Relaxed structures from a DFT study of these cases:
- an In vacancy with added H near the interface of amorphous Al2O3 on amorphous In3GaZn2O8
- an In vacancy near the interface of amorphous Al2O3 on amorphous In3GaZn2O8

They can include metastable forms and reference structures, such as a clean host or a free molecule. Learned potentials proposed many of the starting structures, and made any amorphous part.

A periodic cell (Al52Ga10In29O158Zn20, charge +3), relaxed in r2SCAN:
269
Lattice="11 0 0 0 11 0 0 0 26.1985" pbc="T T T"
O 0.314 10.074 0.213
O 7.519 9.484 0.251
In 8.236 3.539 0.36
In 2.54 3.774 0.649
O 5.538 7.152 0.631
Zn 6.906 0.24 0.827
Zn 3.563 0.373 0.774
O 9.196 5.188 1.057
Ga 5.712 5.267 1.069
In 3.467 7.478 1.122
In 9.387 9.147 1.057
O 5.95 3.214 1.174
O 1.316 7.748 1.178
O 3.833 5.237 1.446
In 0.069 6.055 1.403
Zn 0.056 2.443 1.625
O 9.18 2.304 1.726
O 3.253 9.708 1.748
O 3.271 2.069 1.931
Zn 1.317 9.728 1.96
O 1.014 4.008 2.291
O 9.41 7.53 2.39
O 5.83 0.155 2.456
O 8.822 10.598 2.525
O 0.849 0.814 2.575
Zn 8.42 5.782 2.735
In 5.297 2.165 2.825
O 6.489 5.641 2.804
O 3.931 7.303 3.196
Zn 4.072 5.223 3.435
Ga 10.289 0.131 3.492
Ga 2.315 1.571 3.484
Zn 8.838 2.787 3.53
O 0.538 6.543 3.622
O 0.195 9.469 3.621
In 4.251 9.517 3.575
O 7.135 2.037 3.976
O 9.399 4.547 4.052
Ga 10.168 7.768 4.086
In 7.228 10.749 4.123
O 3.571 0.449 4.296
O 4.68 3.576 4.265
In 0.612 4.479 4.335
Zn 2.285 7.164 4.291
O 6.104 8.989 4.273
O 10.05 1.566 4.589
In 6.331 6.936 4.556
O 2.604 5.324 4.841
O 1.75 2.613 4.907
O 8.486 7.144 4.971
O 2.854 8.805 5.205
Zn 1.086 9.553 5.381
O 8.859 10.206 5.468
In 6.3 2.961 5.664
O 6.793 5.084 5.851
O 10.787 8.129 5.892
O 6.38 0.551 6.028
Zn 4.335 0.547 6.062
In 8.927 5.072 6.07
In 3.156 3.898 6.162
O 4.959 6.966 6.169
In 9.128 1.062 6.396
O 0.075 4.888 6.359
Zn 1.11 1.659 6.516
O 4.529 2.405 6.669
In 8.816 8.447 6.735
O 8.123 3.004 6.777
O 1.062 10.734 6.868
Zn 0.347 6.63 7.08
In 3.788 8.347 7.085
Zn 5.719 5.682 7.361
O 10.533 2.069 7.528
O 2.115 2.847 7.739
O 9.292 6.501 7.67
O 4.27 10.356 7.656
O 7.091 8.769 7.799
O 1.713 7.856 7.892
In 6.414 10.775 8.017
O 4.154 4.744 8.101
Ga 0.911 9.559 8.246
O 8.406 0.481 8.341
In 4.043 2.631 8.727
In 8.009 2.55 8.83
O 10.165 9.256 8.859
O 6.038 1.801 8.975
In 0.398 3.152 9.047
Zn 8.554 5.673 9.242
O 6.476 5.895 9.192
O 4.264 7.985 9.194
O 9.354 3.943 9.667
In 6.494 8.011 9.652
Zn 2.241 7.598 9.844
O 1.838 9.763 9.864
In 3.994 10.111 9.937
In 9.367 0.034 10.137
O 3.377 1.164 10.078
In 4.556 5.455 10.125
O 6.107 10.034 10.151
O 10.852 1.462 10.347
Ga 10.142 8.095 10.349
O 1.869 3.779 10.37
O 8.48 7.275 10.438
Zn 1.532 0.593 10.608
O 0.482 6.913 10.569
O 4.677 3.44 10.725
O 8.03 1.623 10.877
Zn 6.021 1.86 10.96
O 3.065 6.446 11.117
O 9.976 9.575 11.541
Ga 3.062 2.785 11.557
O 5.965 6.758 11.748
In 9.324 2.893 11.849
In 1.409 5.338 11.815
Zn 8.062 6.365 12.119
O 3.83 9.688 12.088
O 2.115 1.345 12.32
O 10.887 4.009 12.437
O 8.035 4.542 12.524
O 5.354 1.43 12.702
O 5.414 7.49 12.841
O 2.909 4.11 12.851
Zn 5.222 10.561 12.989
O 10.049 1.37 13.299
O 4.317 6.943 13.343
O 8.521 7.83 13.321
Ga 9.921 9.099 13.313
In 2.357 9.524 13.431
Ga 0.87 1.466 13.624
O 0.62 8.366 13.683
Zn 4.099 4.936 13.981
O 0.951 5.709 14.011
Ga 5.912 2.266 14.211
O 5.798 4.097 14.232
Al 0.025 4.244 14.168
Al 7.657 4.307 14.237
O 7.742 2.494 14.446
O 1.328 10.926 14.534
O 6.238 10.246 14.577
In 7.15 8.379 14.714
O 0.938 2.881 14.771
O 9.461 4.564 14.948
O 9.409 9.952 14.866
Al 0.719 7.119 14.957
In 9.159 1.125 15.216
O 7.351 5.85 15.303
O 3.053 9.2 15.441
O 5.235 1.565 15.823
O 4.046 5.81 15.826
O 10.162 7.285 15.812
Al 9.016 5.944 15.999
O 5.593 7.674 15.976
Al 3.66 7.626 16.099
Al 6.094 0.025 16.196
O 1.942 6.896 16.174
Al 1.881 10.45 16.205
Al 5.795 5.817 16.349
O 2.978 3.51 16.362
Al 9.76 8.989 16.354
Al 1.265 2.632 16.551
O 7.757 0.4 16.702
O 10.389 2.041 16.705
Al 2.356 5.16 16.652
O 8.069 8.502 16.674
O 2.083 1.084 16.811
Al 4.517 2.85 16.917
O 0.338 9.665 16.885
O 0.601 4.335 17
O 5.755 4.156 17.146
Al 9.779 3.54 17.44
O 5.462 9.834 17.351
O 8.868 5.108 17.521
Al 6.529 8.264 17.54
O 8.031 2.84 17.846
O 6.604 6.395 17.949
O 3.851 7.763 17.92
Al 7.245 4.407 18.126
O 2.619 10.188 18.087
Al 7.888 1.168 18.314
O 4.238 1.98 18.401
O 2.523 5.325 18.411
Al 4.125 9.423 18.429
Al 0.841 9.604 18.634
Al 2.548 1.101 18.658
O 1.424 2.566 18.698
Al 2.69 6.948 19.001
Al 1.102 4.372 19.079
O 6.466 0.553 19.171
O 10.205 3.477 19.204
O 1.319 7.998 19.162
O 10.136 9.089 19.21
O 9.334 0.829 19.302
O 6.787 8.538 19.272
O 0.019 5.751 19.441
O 0.843 0.199 19.489
Al 10.889 1.817 19.489
Al 7.187 6.788 19.705
Al 5.076 1.536 19.947
O 7.481 4.751 19.864
Al 10.644 7.441 19.9
Al 9.417 5.036 19.98
O 8.905 6.815 20.023
O 4.518 9.363 20.18
Al 9.447 10.322 20.247
O 3.357 0.855 20.34
Al 6.367 9.99 20.347
O 3.416 6.776 20.577
O 5.885 2.846 20.945
O 1.825 4.295 20.871
O 5.906 6.395 20.884
O 7.963 10.212 21.098
O 0.446 1.887 21.217
Al 6.088 4.642 21.341
Al 0.948 0.18 21.434
O 5.549 0.383 21.4
Al 4.809 7.759 21.357
O 2.073 9.826 21.535
Al 3.78 10.502 21.501
O 0.132 7.433 21.614
O 9.801 4.638 21.653
Al 2.911 5.482 21.654
O 10.416 10.375 21.694
O 6.15 8.802 21.991
Al 1.341 3.084 22.073
O 4.329 4.568 22.216
Al 6.461 1.709 22.3
Al 1.682 8.163 22.404
Al 0.073 5.755 22.548
O 3.589 8.275 22.608
O 8.129 2.271 22.694
Al 7.54 9.574 22.694
O 7.148 4.843 22.833
O 1.847 6.299 22.798
O 2.732 2.396 22.986
Al 8.767 4.049 22.973
O 0.619 4.036 23.323
O 3.951 10.916 23.306
O 0.971 0.413 23.41
Al 10.443 10.011 23.415
Al 4.096 3.392 23.525
O 8.971 8.902 23.483
O 7.011 0.081 23.607
O 5.548 2.388 23.695
O 9.816 5.9 23.801
Al 2.603 0.849 23.877
O 0.722 8.806 23.864
O 4.976 6.442 24.056
Al 6.518 5.76 24.239
Al 4.103 7.901 24.236
Al 8.448 1.428 24.26
Al 9.219 7.384 24.439
Al 5.373 10.8 24.376
O 9.794 0.313 24.562
O 9.299 3.373 24.602
O 5.339 9.094 24.838
O 7.518 7.114 24.853
Al 0.03 3.853 24.954
O 3.961 3.392 25.306
Al 0.478 0.614 25.369
O 2.775 8.032 25.365
O 2.296 0.62 25.554
Al 5.641 2.595 25.611
O 6.544 4.601 25.581
Al 0.985 8.409 25.633
O 7.418 1.786 25.678
O 10.235 7.761 25.826
Al 6.508 8.206 25.84
O 5.144 0.771 25.85
O 0.406 2.336 25.867
O 0.971 4.956 25.971

A periodic cell (Al52Ga10In29O158Zn20, charge +3), relaxed in r2SCAN:
269
Lattice="11 0 0 0 11 0 0 0 26.1985" pbc="T T T"
O 0.353 10.121 0.207
In 8.295 3.499 0.3
O 7.531 9.449 0.263
In 2.551 3.781 0.613
O 5.592 7.109 0.633
Zn 6.861 0.183 0.841
Zn 3.541 0.395 0.767
O 9.249 5.168 1.025
Ga 5.739 5.222 1.057
In 3.515 7.474 1.104
In 9.401 9.173 1.101
O 5.959 3.176 1.17
O 1.363 7.779 1.197
O 3.859 5.23 1.429
In 0.095 6.095 1.41
Zn 0.061 2.503 1.564
O 9.193 2.296 1.729
O 3.279 9.725 1.733
O 3.294 2.088 1.92
Zn 1.342 9.75 1.952
O 1.038 4.022 2.288
O 9.396 7.536 2.427
O 5.837 0.114 2.502
O 0.857 0.864 2.542
O 8.829 10.597 2.573
Zn 8.44 5.761 2.684
In 5.31 2.145 2.825
O 6.512 5.622 2.802
O 3.985 7.321 3.174
Zn 4.131 5.233 3.404
Ga 10.327 0.184 3.462
Ga 2.322 1.601 3.457
Zn 8.862 2.799 3.528
In 4.302 9.545 3.549
O 0.544 6.575 3.617
O 0.21 9.509 3.614
O 7.164 2.03 3.941
O 9.416 4.564 4.032
Ga 10.162 7.791 4.119
Zn 2.304 7.19 4.214
In 7.268 10.745 4.173
O 3.56 0.464 4.279
O 4.712 3.577 4.256
In 0.635 4.503 4.312
O 6.114 8.988 4.349
O 10.045 1.565 4.604
In 6.392 6.932 4.561
O 2.645 5.362 4.792
O 1.783 2.633 4.895
O 8.509 7.184 5.038
O 2.907 8.786 5.178
Zn 1.144 9.567 5.349
In 6.354 2.932 5.649
O 8.816 10.227 5.611
O 6.833 5.065 5.782
O 10.823 8.181 5.894
Zn 4.32 0.606 6.041
O 6.355 0.608 5.997
In 3.209 3.93 6.082
In 8.963 5.085 6.065
O 0.109 4.923 6.313
O 5.09 6.908 6.264
In 9.195 1.108 6.466
Zn 1.231 1.679 6.53
O 4.548 2.47 6.676
O 8.193 3.027 6.756
O 1.181 10.753 6.831
In 8.845 8.472 6.853
Zn 0.397 6.658 7.048
In 3.833 8.31 7.044
Zn 5.821 5.542 7.375
O 10.681 2.04 7.523
O 4.314 10.342 7.546
O 2.13 3.001 7.701
O 9.381 6.517 7.651
O 1.753 7.87 7.876
O 7.109 8.798 7.986
In 6.447 10.843 7.988
O 4.193 4.859 8.188
Ga 0.923 9.579 8.21
O 8.371 0.652 8.364
In 4.002 2.73 8.744
O 10.163 9.297 8.781
O 5.943 1.805 8.929
In 7.787 2.841 8.855
O 6.827 4.922 8.921
In 0.39 3.154 9.102
Zn 8.654 5.689 9.23
O 4.241 8.085 9.174
O 9.449 3.938 9.667
In 3.929 10.219 9.72
Zn 2.369 7.561 9.807
O 1.802 9.805 9.829
O 3.265 1.179 9.941
In 6.463 8.228 9.903
In 9.307 0.132 10.132
O 6.025 10.284 10.15
In 4.819 5.387 10.253
Ga 10.182 8.163 10.313
O 10.839 1.473 10.387
O 1.864 3.815 10.379
O 8.557 7.294 10.351
O 0.586 7.034 10.554
Zn 1.511 0.6 10.651
O 4.651 3.365 10.765
Zn 5.968 1.746 10.925
O 7.964 1.708 10.864
O 3.123 6.339 11.035
O 6.099 6.692 11.204
O 9.923 9.618 11.508
Ga 3.013 2.9 11.61
In 9.301 2.945 11.824
In 1.383 5.417 11.823
O 3.612 9.478 11.868
Zn 7.875 6.385 12.004
O 2.12 1.44 12.302
O 4.883 8.987 12.33
O 10.91 4.002 12.39
O 8.029 4.572 12.512
O 5.278 1.434 12.709
O 2.961 4.286 12.849
Zn 5.543 10.632 12.973
O 8.404 7.866 13.234
O 10.026 1.417 13.32
Ga 9.875 9.076 13.286
Ga 0.87 1.369 13.627
In 2.472 9.111 13.617
O 0.521 8.28 13.701
Zn 4.046 5.383 13.943
O 0.899 5.644 14.018
O 5.685 4.224 14.149
Al 10.994 4.173 14.133
O 3.509 7.289 14.06
Ga 5.766 2.384 14.199
Al 7.597 4.332 14.204
O 7.614 2.528 14.438
O 1.4 10.805 14.426
O 6.341 10.267 14.641
In 7.134 8.345 14.735
O 0.944 2.829 14.75
O 9.402 9.952 14.844
O 9.443 4.508 14.934
Al 0.671 7.037 14.976
In 9.068 1.15 15.196
O 7.341 5.805 15.339
O 3.066 9.287 15.658
O 5.191 1.583 15.811
O 10.109 7.247 15.82
Al 3.631 7.57 15.931
O 4.044 5.725 16.001
Al 9.012 5.872 16.002
O 5.608 7.634 15.982
Al 6.078 0.052 16.216
O 1.877 6.836 16.22
Al 1.816 10.454 16.17
Al 9.739 8.976 16.324
O 2.925 3.457 16.414
Al 5.783 5.784 16.403
Al 1.227 2.607 16.541
O 7.737 0.43 16.728
O 10.348 2.029 16.683
Al 2.38 5.131 16.688
O 8.053 8.526 16.69
O 2.006 1.052 16.827
Al 4.487 2.838 16.936
O 0.301 9.658 16.898
O 0.566 4.283 17.073
O 5.765 4.104 17.181
O 5.468 9.841 17.366
Al 9.774 3.507 17.484
O 8.872 5.078 17.546
Al 6.509 8.26 17.536
O 8.036 2.821 17.902
O 3.843 7.744 17.873
O 6.614 6.364 17.977
Al 7.251 4.384 18.149
O 2.585 10.206 18.198
Al 7.881 1.153 18.346
O 4.21 1.927 18.402
O 2.505 5.288 18.448
Al 4.091 9.396 18.377
Al 0.83 9.585 18.645
Al 2.52 1.064 18.673
O 1.395 2.514 18.756
Al 2.693 6.94 18.946
Al 1.09 4.329 19.08
O 6.459 0.538 19.207
O 1.298 7.962 19.158
O 10.129 9.06 19.248
O 9.313 0.816 19.348
O 10.182 3.451 19.267
O 6.788 8.518 19.276
Al 10.871 1.792 19.546
O 0.015 5.707 19.526
O 0.783 0.161 19.554
Al 7.188 6.782 19.704
Al 5.043 1.502 19.941
O 7.483 4.717 19.898
Al 10.641 7.419 19.904
Al 9.402 5.005 20.042
O 8.904 6.789 20.055
O 4.514 9.351 20.164
Al 6.363 9.967 20.341
Al 9.454 10.301 20.273
O 3.333 0.853 20.384
O 3.425 6.766 20.532
O 5.861 2.825 20.929
O 1.839 4.254 20.865
O 5.908 6.377 20.883
O 7.96 10.17 21.115
O 0.424 1.865 21.278
Al 6.079 4.628 21.317
Al 4.801 7.75 21.306
O 5.533 0.35 21.427
Al 0.936 0.153 21.454
Al 3.772 10.477 21.502
Al 2.932 5.457 21.588
O 0.134 7.408 21.633
O 2.069 9.802 21.567
O 10.408 10.345 21.738
O 9.741 4.653 21.752
O 6.145 8.756 21.988
Al 1.376 3.054 22.08
O 4.334 4.551 22.2
Al 6.403 1.699 22.262
Al 1.705 8.152 22.415
Al 0.117 5.72 22.567
O 3.61 8.234 22.603
O 8.098 2.123 22.705
O 1.884 6.294 22.736
Al 7.556 9.474 22.686
O 7.132 4.759 22.822
Al 8.682 3.848 22.92
O 2.765 2.362 22.978
O 0.691 4.043 23.309
O 3.935 10.865 23.338
Al 10.462 9.975 23.449
O 0.969 0.387 23.455
Al 4.108 3.38 23.52
O 8.999 8.839 23.496
O 5.553 2.351 23.691
O 7.013 10.946 23.662
Al 2.607 0.841 23.892
O 0.741 8.772 23.883
O 10.145 5.947 24.013
O 5.005 6.38 24.094
Al 8.314 1.177 24.244
Al 6.554 5.7 24.237
Al 4.127 7.84 24.225
Al 5.356 10.722 24.392
Al 9.302 7.361 24.499
O 9.775 0.265 24.579
O 9.269 3.514 24.564
O 7.582 7.045 24.842
O 5.359 9.022 24.846
Al 10.967 4.086 24.902
O 3.99 3.385 25.298
Al 0.453 0.696 25.356
O 2.802 8.015 25.359
O 2.279 0.755 25.578
Al 5.655 2.568 25.611
O 6.571 4.547 25.581
O 7.424 1.735 25.673
Al 1.016 8.431 25.656
O 0.323 2.442 25.812
Al 6.557 8.148 25.827
O 5.149 0.727 25.853
O 10.253 7.814 25.908
O 1.033 5.022 25.989

A periodic cell (Al52Ga10In29O158Zn20, charge +4, net moment 1 μB), relaxed in r2SCAN:
269
Lattice="11 0 0 0 11 0 0 0 26.1985" pbc="T T T"
In 8.2 3.519 0.236
O 0.343 10.065 0.231
O 7.531 9.443 0.271
In 2.584 3.762 0.669
O 5.551 7.151 0.675
Zn 6.838 0.152 0.837
Zn 3.523 0.336 0.787
O 5.943 3.146 1.115
Ga 5.734 5.268 1.084
In 3.478 7.461 1.148
In 9.395 9.129 1.121
O 9.292 4.992 1.207
O 1.32 7.726 1.209
O 3.861 5.221 1.459
In 0.152 6 1.498
Zn 0.144 2.419 1.635
O 9.239 2.544 1.77
O 3.249 9.677 1.768
O 3.271 2.035 1.931
Zn 1.313 9.706 1.991
O 1.06 4.004 2.329
O 9.429 7.465 2.422
O 5.819 0.115 2.475
O 8.86 10.662 2.513
O 0.845 0.815 2.622
In 5.318 2.141 2.806
O 6.523 5.607 2.803
Zn 8.443 5.737 2.82
O 3.942 7.27 3.223
Ga 2.345 1.559 3.515
Zn 4.095 5.193 3.457
Ga 10.31 0.096 3.574
Zn 8.856 2.789 3.634
In 4.25 9.484 3.607
O 0.553 6.515 3.676
O 0.2 9.44 3.65
O 7.157 2.002 3.949
O 9.444 4.539 4.114
In 7.236 10.715 4.134
O 4.699 3.533 4.23
Ga 10.163 7.736 4.153
O 3.579 0.417 4.317
Zn 2.301 7.142 4.332
O 6.113 8.959 4.281
In 0.645 4.45 4.396
O 10.026 1.536 4.647
In 6.358 6.911 4.594
O 1.764 2.595 4.931
O 2.639 5.309 4.877
O 8.497 7.138 5.031
O 2.892 8.764 5.244
Zn 1.119 9.5 5.429
O 8.855 10.146 5.493
In 6.305 2.928 5.647
O 6.812 5.036 5.77
O 10.808 8.103 5.93
O 6.439 0.562 6.037
Zn 4.354 0.533 6.084
In 8.938 5.062 6.125
In 3.148 3.916 6.238
O 5.106 6.949 6.303
In 9.01 1.03 6.421
O 0.11 4.833 6.426
Zn 1.177 1.61 6.538
O 4.522 2.406 6.655
O 8.16 3.014 6.77
In 8.838 8.443 6.878
O 1.061 10.723 6.888
Zn 0.381 6.61 7.125
In 3.844 8.294 7.138
O 10.533 2.134 7.443
Zn 5.822 5.544 7.385
O 4.314 10.31 7.626
O 9.36 6.485 7.684
O 2.1 2.842 7.766
O 1.764 7.834 7.907
O 4.159 4.758 8.128
O 7.153 8.764 8.08
In 6.427 10.784 8.053
Ga 0.937 9.542 8.276
O 8.38 0.587 8.357
In 4.028 2.601 8.74
O 10.171 9.239 8.805
O 5.99 1.78 8.93
In 7.816 2.811 8.881
O 6.809 4.929 8.966
In 0.406 3.216 9.082
Zn 8.635 5.682 9.283
O 4.268 8.007 9.284
O 9.462 3.924 9.693
Zn 2.36 7.552 9.866
O 1.822 9.701 9.9
In 3.954 10.112 9.942
O 3.338 1.102 9.994
O 10.961 1.33 10.01
In 9.328 0.099 10.129
In 6.558 8.239 10.069
In 4.706 5.317 10.155
O 6.06 10.286 10.201
Ga 10.202 8.142 10.346
O 1.859 3.861 10.381
O 8.581 7.277 10.428
Zn 1.567 0.56 10.623
O 0.584 6.988 10.569
O 8.019 1.68 10.843
O 4.641 3.318 10.751
Zn 5.969 1.605 10.91
O 3.147 6.321 11.118
O 6.199 6.431 11.055
O 9.949 9.614 11.518
Ga 3.007 2.893 11.57
In 1.332 5.402 11.828
In 9.204 2.965 11.91
Zn 7.956 6.396 12.103
O 3.853 9.674 12.068
O 2.059 1.48 12.258
O 10.877 3.963 12.409
O 6.428 8.591 12.477
O 8.018 4.578 12.592
O 5.373 1.25 12.678
O 2.955 4.306 12.817
Zn 5.51 10.329 12.814
O 10.023 1.393 13.266
Ga 9.963 9.088 13.292
O 8.669 7.705 13.397
In 2.517 9.296 13.525
Ga 0.852 1.423 13.606
O 0.634 8.339 13.686
Zn 4.12 5.221 13.98
O 0.85 5.678 13.976
O 3.564 7.228 14.001
Ga 5.824 2.222 14.135
Al 10.966 4.196 14.15
O 5.691 4.079 14.157
Al 7.561 4.282 14.266
O 7.665 2.477 14.41
O 1.38 10.873 14.425
In 7.101 8.409 14.589
O 6.275 10.312 14.621
O 0.943 2.865 14.741
O 9.432 9.971 14.822
Al 0.693 7.08 14.938
O 9.445 4.49 15.023
In 9.104 1.123 15.183
O 7.317 5.767 15.35
O 3.065 9.287 15.588
O 5.223 1.592 15.813
O 10.169 7.259 15.842
Al 3.677 7.606 15.935
O 5.614 7.66 15.946
O 4.072 5.737 15.964
Al 8.993 5.934 15.999
O 1.943 6.843 16.126
Al 1.827 10.472 16.132
Al 6.086 0.057 16.195
Al 9.746 8.982 16.294
O 2.946 3.474 16.378
Al 5.798 5.824 16.416
Al 1.243 2.616 16.519
O 8.065 8.495 16.61
O 7.757 0.413 16.717
O 10.372 2.032 16.674
Al 2.398 5.139 16.657
O 2.041 1.065 16.8
Al 4.52 2.863 16.892
O 0.315 9.678 16.866
O 0.591 4.307 17.049
O 5.766 4.146 17.195
Al 9.78 3.548 17.403
O 5.481 9.855 17.364
Al 6.542 8.294 17.49
O 8.886 5.135 17.564
O 8.048 2.852 17.845
O 3.841 7.767 17.849
O 6.618 6.41 17.973
Al 7.264 4.409 18.133
O 2.6 10.222 18.18
Al 7.895 1.183 18.305
O 4.228 1.972 18.374
O 2.503 5.311 18.421
Al 4.106 9.415 18.366
Al 2.554 1.097 18.624
Al 0.838 9.609 18.601
O 1.406 2.521 18.72
Al 2.693 6.961 18.913
Al 1.08 4.332 19.033
O 1.29 7.974 19.112
O 6.472 0.584 19.188
O 10.197 3.47 19.206
O 6.813 8.559 19.249
O 10.121 9.071 19.198
O 9.313 0.836 19.327
O 0.779 0.164 19.53
Al 10.875 1.806 19.496
O 0.035 5.716 19.547
Al 7.195 6.82 19.69
Al 10.634 7.425 19.803
Al 5.062 1.556 19.907
O 7.483 4.74 19.886
Al 9.402 5 19.996
O 8.918 6.803 20.06
O 4.521 9.378 20.157
Al 9.452 10.313 20.235
O 3.345 0.901 20.347
Al 6.373 10.009 20.301
O 3.426 6.789 20.498
O 1.831 4.227 20.836
O 5.86 2.868 20.931
O 5.916 6.411 20.883
O 7.963 10.189 21.097
O 0.414 1.865 21.249
Al 6.089 4.664 21.308
Al 4.788 7.772 21.304
Al 0.937 0.158 21.405
O 5.545 0.394 21.405
Al 2.912 5.452 21.501
Al 3.799 10.553 21.456
O 0.147 7.462 21.596
O 2.107 9.834 21.558
O 9.736 4.582 21.704
O 10.433 10.304 21.692
O 6.113 8.788 21.992
Al 1.366 3.047 22.062
O 4.294 4.58 22.193
Al 6.395 1.744 22.259
Al 1.737 8.237 22.434
Al 0.015 5.638 22.562
O 1.734 6.324 22.566
O 3.58 8.156 22.634
O 8.085 2.141 22.749
Al 7.54 9.49 22.658
O 7.12 4.776 22.838
O 2.746 2.366 22.987
Al 8.682 3.879 22.951
O 0.676 4.035 23.326
O 3.932 10.868 23.295
O 0.95 0.382 23.436
O 8.993 8.875 23.447
Al 10.46 9.99 23.416
Al 4.088 3.405 23.52
O 5.536 2.372 23.697
O 6.992 10.928 23.666
Al 2.595 0.823 23.874
O 9.95 6.004 23.856
O 0.733 8.777 23.877
O 4.952 6.326 24.14
Al 8.294 1.13 24.245
Al 6.539 5.742 24.238
Al 4.098 7.797 24.265
Al 5.329 10.686 24.365
Al 9.236 7.416 24.462
O 9.77 0.238 24.577
O 9.3 3.525 24.595
O 7.522 7.122 24.82
O 5.303 9.007 24.863
Al 0.035 3.87 24.959
O 3.965 3.362 25.304
Al 0.463 0.6 25.369
O 2.751 7.947 25.371
O 2.287 0.655 25.558
Al 5.582 2.477 25.611
O 6.611 4.674 25.639
O 7.417 1.704 25.679
Al 0.974 8.382 25.666
O 5.118 0.682 25.832
O 0.318 2.316 25.867
O 10.211 7.785 25.877
Al 6.514 8.172 25.857
O 1.001 4.929 26.003
